Relaxed crystal structures

Sr3Al2O6 (P1), relaxed in r2SCAN:
{"group": "P1", "cell": {"a": 11.065, "b": 11.07, "c": 11.071, "alpha": 63.03, "beta": 62.97, "gamma": 63.03}, "sites": [["Sr", "1a", 0, 0, 0], ["Sr", "1a", 0.0007, 0.9991, 0.4966], ["Sr", "1a", 0.1135, 0.6123, 0.1078], ["Sr", "1a", 0.2305, 0.2534, 0.2637], ["Sr", "1a", 0.239, 0.7544, 0.2537], ["Sr", "1a", 0.2556, 0.2677, 0.7157], ["Sr", "1a", 0.2601, 0.7314, 0.7475], ["Sr", "1a", 0.3884, 0.8895, 0.3809], ["Sr", "1a", 0.4905, 0.5005, 0.5012], ["Sr", "1a", 0.5025, 0.5187, 0.9739], ["Sr", "1a", 0.5182, 0.9853, 0.9925], ["Sr", "1a", 0.6134, 0.113, 0.604], ["Sr", "1a", 0.7451, 0.7491, 0.7539], ["Sr", "1a", 0.7476, 0.7725, 0.2303], ["Sr", "1a", 0.7661, 0.2463, 0.7312], ["Sr", "1a", 0.7769, 0.231, 0.2398], ["Sr", "1a", 0.891, 0.3867, 0.8822], ["Sr", "1a", 0.9972, 0.499, 0.4958], ["Al", "1a", 0.0993, 0.6597, 0.6136], ["Al", "1a", 0.1178, 0.1017, 0.6586], ["Al", "1a", 0.1753, 0.108, 0.097], ["Al", "1a", 0.3409, 0.9055, 0.8733], ["Al", "1a", 0.3908, 0.3303, 0.8975], ["Al", "1a", 0.3989, 0.394, 0.3192], ["Al", "1a", 0.6, 0.1722, 0.1011], ["Al", "1a", 0.6177, 0.5954, 0.1575], ["Al", "1a", 0.6602, 0.6221, 0.5877], ["Al", "1a", 0.8319, 0.3981, 0.3809], ["Al", "1a", 0.8822, 0.8392, 0.3935], ["Al", "1a", 0.9066, 0.8788, 0.8348], ["O", "1a", 0.0054, 0.7478, 0.4892], ["O", "1a", 0.0114, 0.7619, 0.731], ["O", "1a", 0.0139, 0.1968, 0.0603], ["O", "1a", 0.0155, 0.2708, 0.6797], ["O", "1a", 0.0773, 0.4928, 0.6945], ["O", "1a", 0.1847, 0.0154, 0.2711], ["O", "1a", 0.2016, 0.0726, 0.4943], ["O", "1a", 0.2239, 0.4746, 0.3116], ["O", "1a", 0.23, 0.0265, 0.7645], ["O", "1a", 0.2637, 0.6918, 0.5137], ["O", "1a", 0.2686, 0.9671, 0.0216], ["O", "1a", 0.2884, 0.2138, 0.0206], ["O", "1a", 0.3029, 0.7443, 0.9478], ["O", "1a", 0.3049, 0.4973, 0.9226], ["O", "1a", 0.4363, 0.3055, 0.4803], ["O", "1a", 0.4544, 0.3076, 0.7298], ["O", "1a", 0.4647, 0.5414, 0.2276], ["O", "1a", 0.4851, 0.2887, 0.2045], ["O", "1a", 0.4895, 0.7012, 0.5738], ["O", "1a", 0.5118, 0.92, 0.7904], ["O", "1a", 0.5477, 0.7588, 0.1903], ["O", "1a", 0.5492, 0.254, 0.9445], ["O", "1a", 0.5712, 0.0069, 0.1873], ["O", "1a", 0.7016, 0.5406, 0.7476], ["O", "1a", 0.7039, 0.5769, 0.988], ["O", "1a", 0.7223, 0.4725, 0.2722], ["O", "1a", 0.7372, 0.48, 0.5165], ["O", "1a", 0.745, 0.9681, 0.7961], ["O", "1a", 0.7667, 0.736, 0.4723], ["O", "1a", 0.7707, 0.1889, 0.0352], ["O", "1a", 0.8, 0.0046, 0.4192], ["O", "1a", 0.8172, 0.2261, 0.4794], ["O", "1a", 0.924, 0.7999, 0.0037], ["O", "1a", 0.9864, 0.8123, 0.2271], ["O", "1a", 0.9879, 0.0134, 0.7524], ["O", "1a", 0.9942, 0.4321, 0.2946]]}
